Relaxed structures: P42/mnm IrO2(100) on Im-3m W(110)

1 cell of IrO2(100) on 2 of W(110), with [001] along [001]; the film is strained by +0.0% and −0.1% in the plane and +0.2% along its normal. The learned potential PET-MAD placed the film on the substrate, for up to three pairs of terminations. DFT then relaxed up to 6 Å on each side of the interface, with the rest of the substrate held and the rest of the film rigid, and the same atoms of each slab alone.

The interface (6 Ir, 12 O and 12 W atoms), relaxed in r2SCAN+rVV10:
30
Lattice="1.8238 2.5792 0 -3.6475 2.5792 0 0 0 40.32" pbc="T T F"
W -1.823 1.292 7.385
W 0.913 1.292 7.385
W 0.001 0.001 9.536
W -0.911 2.58 9.536
W -1.824 1.29 11.763
W 0.912 1.29 11.763
W -0.003 0.004 14.004
W -0.91 2.596 13.992
W 0.892 1.302 16.206
W -1.819 1.307 16.263
W -1.822 5.156 18.381
W -0.994 2.759 18.516
O 0.656 3.247 19.898
Ir 0.749 1.284 20.627
O -1.271 4.636 21.475
O -0.355 2.043 22.188
Ir -0.203 3.87 22.962
O -1.854 3.104 23.776
O 0.883 3.108 24.382
Ir 0.699 1.303 25.192
O -1.313 4.661 26.017
O -0.403 2.085 26.61
Ir -0.216 3.892 27.435
O -1.846 3.107 28.284
O 0.893 3.107 28.842
Ir 0.7 1.309 29.695
O -1.313 4.667 30.537
O -0.395 2.084 31.097
Ir -0.24 3.913 31.932
O -1.599 2.942 32.926

The strained slab of P42/mnm IrO2(100) alone (6 Ir and 12 O atoms), relaxed in r2SCAN+rVV10:
18
Lattice="1.8238 2.5792 0 -3.6475 2.5792 0 0 0 26.88" pbc="T T F"
O 1.019 3.041 6.944
Ir 0.7 1.332 7.836
O -1.26 4.652 8.63
O -0.332 2.062 9.291
Ir -0.189 3.896 10.066
O -1.826 3.119 10.901
O 0.918 3.113 11.492
Ir 0.725 1.315 12.322
O -1.286 4.672 13.144
O -0.375 2.096 13.738
Ir -0.188 3.902 14.562
O -1.818 3.117 15.412
O 0.92 3.118 15.97
Ir 0.727 1.32 16.822
O -1.286 4.677 17.665
O -0.368 2.094 18.225
Ir -0.212 3.923 19.06
O -1.572 2.953 20.053
